Relaxed structures: R-3m CdCl2(0001) on P-6m2 GaSe(0001)

1 cell of CdCl2(0001) on 1 of GaSe(0001), with [11-20] along [11-20]; the film is strained by −2.1% and −2.1% in the plane and +2.4% along its normal. The learned potential PET-MAD placed the film on the substrate, for up to three pairs of terminations. DFT then relaxed up to 6 Å on each side of the interface, with the rest of the substrate held and the rest of the film rigid, and the same atoms of each slab alone.

The interface (4 Cd, 8 Cl, 8 Ga and 8 Se atoms), relaxed in r2SCAN+rVV10:
28
Lattice="3.7598 0 0 -1.8799 3.2561 0 0 0 67.2" pbc="T T F"
Se 1.879 1.089 7.261
Ga 3.757 0.003 8.423
Ga 0.001 0 10.863
Se 1.88 1.085 12.024
Se 0 0 15.291
Ga 0 2.171 16.448
Ga 0 2.171 18.88
Se 0 0 20.037
Se 1.88 1.085 23.304
Ga 0 0 24.462
Ga 0 0 26.894
Se 1.88 1.085 28.052
Se 0 0 31.319
Ga 0 2.171 32.474
Ga 0.001 2.17 34.905
Se -1.879 3.256 36.059
Cl 0.008 2.179 39.194
Cd 0.008 0.009 40.666
Cl 1.888 1.095 42.143
Cl 0.019 0.011 45.117
Cd 1.899 1.097 46.599
Cl 0.019 2.182 48.081
Cl 1.899 1.097 51.046
Cd 0.019 2.182 52.528
Cl 0.019 0.011 54.01
Cl 0.018 2.182 56.984
Cd 0.018 0.01 58.462
Cl 1.897 1.094 59.945

The strained slab of R-3m CdCl2(0001) alone (4 Cd and 8 Cl atoms), relaxed in r2SCAN+rVV10:
12
Lattice="3.7598 0 0 -1.8799 3.2561 0 0 0 34.56" pbc="T T F"
Cl 0.024 2.168 6.893
Cd -1.857 3.255 8.376
Cl 1.903 1.085 9.855
Cl 0.023 0.012 12.838
Cd 1.903 1.097 14.32
Cl 0.023 2.183 15.802
Cl 1.903 1.097 18.768
Cd 0.023 2.183 20.25
Cl 0.023 0.012 21.732
Cl 0.021 2.183 24.706
Cd 0.021 0.011 26.183
Cl 1.901 1.095 27.667

The interface (4 Cd, 8 Cl, 8 Ga and 8 Se atoms), relaxed in r2SCAN+rVV10:
28
Lattice="3.7598 0 0 -1.8799 3.2561 0 0 0 67.2" pbc="T T F"
Se -0.001 0.003 7.287
Ga -0.002 2.173 8.448
Ga 0.001 2.171 10.889
Se 0 0 12.05
Se 1.88 1.085 15.317
Ga 0 0 16.475
Ga 0 0 18.907
Se 1.88 1.085 20.065
Se 0 0 23.332
Ga 0 2.171 24.489
Ga 0 2.171 26.921
Se 0 0 28.078
Se 1.88 1.085 31.345
Ga 0 0 32.499
Ga 1.88 3.254 34.929
Se 1.881 1.083 36.082
Cl 0.018 2.168 39.176
Cd 1.898 1.083 40.648
Cl -1.861 3.254 42.124
Cl 1.908 1.083 45.095
Cd -1.851 3.254 46.577
Cl 0.028 2.169 48.059
Cl -1.851 3.254 51.024
Cd 0.028 2.168 52.506
Cl 1.908 1.083 53.988
Cl 0.028 2.167 56.962
Cd 1.909 1.081 58.439
Cl -1.85 3.251 59.923
